Relaxed crystal structures

CsMn4O8 (C2/m), relaxed in r2SCAN+U:
{"group": "C2/m", "cell": {"a": 10.14, "b": 5.711, "c": 7.945, "beta": 113.65}, "sites": [["Cs", "2a", 0, 0, 0], ["Mn", "2c", 0, 0, 0.5], ["Mn", "2d", 0, 0.5, 0.5], ["Mn", "4f", 0.25, 0.25, 0.5], ["O", "4i", 0.2074, 0, 0.6344], ["O", "4i", 0.2726, 0, 0.36], ["O", "8j", 0.0441, 0.2463, 0.3692]]}

MnFe2TiO6 (R3), relaxed in r2SCAN+U:
{"group": "R3", "cell": {"a": 5.122, "c": 13.859}, "sites": [["Mn", "3a", 0, 0, 0.36], ["Fe", "3a", 0, 0, 0.144], ["Fe", "3a", 0, 0, 0.6442], ["Ti", "3a", 0, 0, 0.8516], ["O", "9b", 0.3219, 0.005, 0.2441], ["O", "9b", 0.6976, 0.9763, 0.7494]]}

NiMnFeO4 (Imma), relaxed in r2SCAN+U:
{"group": "Imma", "cell": {"a": 5.851, "b": 5.798, "c": 8.617}, "sites": [["Fe", "4e", 0, 0.25, 0.875], ["Mn", "4b", 0, 0, 0.5], ["Ni", "4c", 0.25, 0.25, 0.25], ["O", "8h", 0, 0.0082, 0.2501], ["O", "8i", 0.2755, 0.25, 0.0063]]}

NiMnFe2O6 (R3), relaxed in r2SCAN+U:
{"group": "R3", "cell": {"a": 5.001, "c": 13.589}, "sites": [["Ni", "3a", 0, 0, 0.354], ["Fe", "3a", 0, 0, 0.1481], ["Fe", "3a", 0, 0, 0.6423], ["Mn", "3a", 0, 0, 0.846], ["O", "9b", 0.3259, 0.0185, 0.2485], ["O", "9b", 0.7045, 0.9948, 0.7539]]}

MnFe2O4 (Cm), relaxed in r2SCAN+U:
{"group": "Cm", "cell": {"a": 10.521, "b": 5.954, "c": 5.939, "beta": 123.93}, "sites": [["Mn", "2a", 0, 0, 0], ["Mn", "2a", 0.3764, 0, 0.1201], ["Fe", "2a", 0.3767, 0, 0.6215], ["Fe", "2a", 0.7566, 0, 0.2553], ["Fe", "4b", 0.1274, 0.2501, 0.6231], ["O", "2a", 0.1229, 0, 0.8403], ["O", "2a", 0.1437, 0, 0.405], ["O", "2a", 0.6109, 0, 0.8411], ["O", "2a", 0.6287, 0, 0.3956], ["O", "4b", 0.362, 0.2247, 0.8632], ["O", "4b", 0.3896, 0.2258, 0.3733]]}

MnFe2TcO6 (R3), relaxed in r2SCAN+U:
{"group": "R3", "cell": {"a": 5.151, "c": 13.963}, "sites": [["Mn", "3a", 0, 0, 0.36], ["Fe", "3a", 0, 0, 0.1486], ["Fe", "3a", 0, 0, 0.6407], ["Tc", "3a", 0, 0, 0.8467], ["O", "9b", 0.3135, -0.0015, 0.2471], ["O", "9b", 0.6934, 0.9783, 0.7512]]}

MnFe2TcO6 (P-1), relaxed in r2SCAN+U:
{"group": "P-1", "cell": {"a": 10.271, "b": 5.162, "c": 5.538, "alpha": 61.73, "beta": 118.22, "gamma": 119.45}, "sites": [["Tc", "2i", 0.1771, 0.1519, 0.0383], ["Mn", "2i", 0.6731, 0.1401, 0.0856], ["Fe", "2i", 0.925, 0.6456, 0.5833], ["Fe", "2i", 0.4317, 0.6442, 0.5558], ["O", "2i", 0.0316, 0.7563, 0.2452], ["O", "2i", 0.5197, 0.7323, 0.2547], ["O", "2i", 0.8812, 0.0577, 0.2479], ["O", "2i", 0.3717, 0.0555, 0.2614], ["O", "2i", 0.7292, 0.4723, 0.2635], ["O", "2i", 0.2154, 0.4222, 0.2409]]}
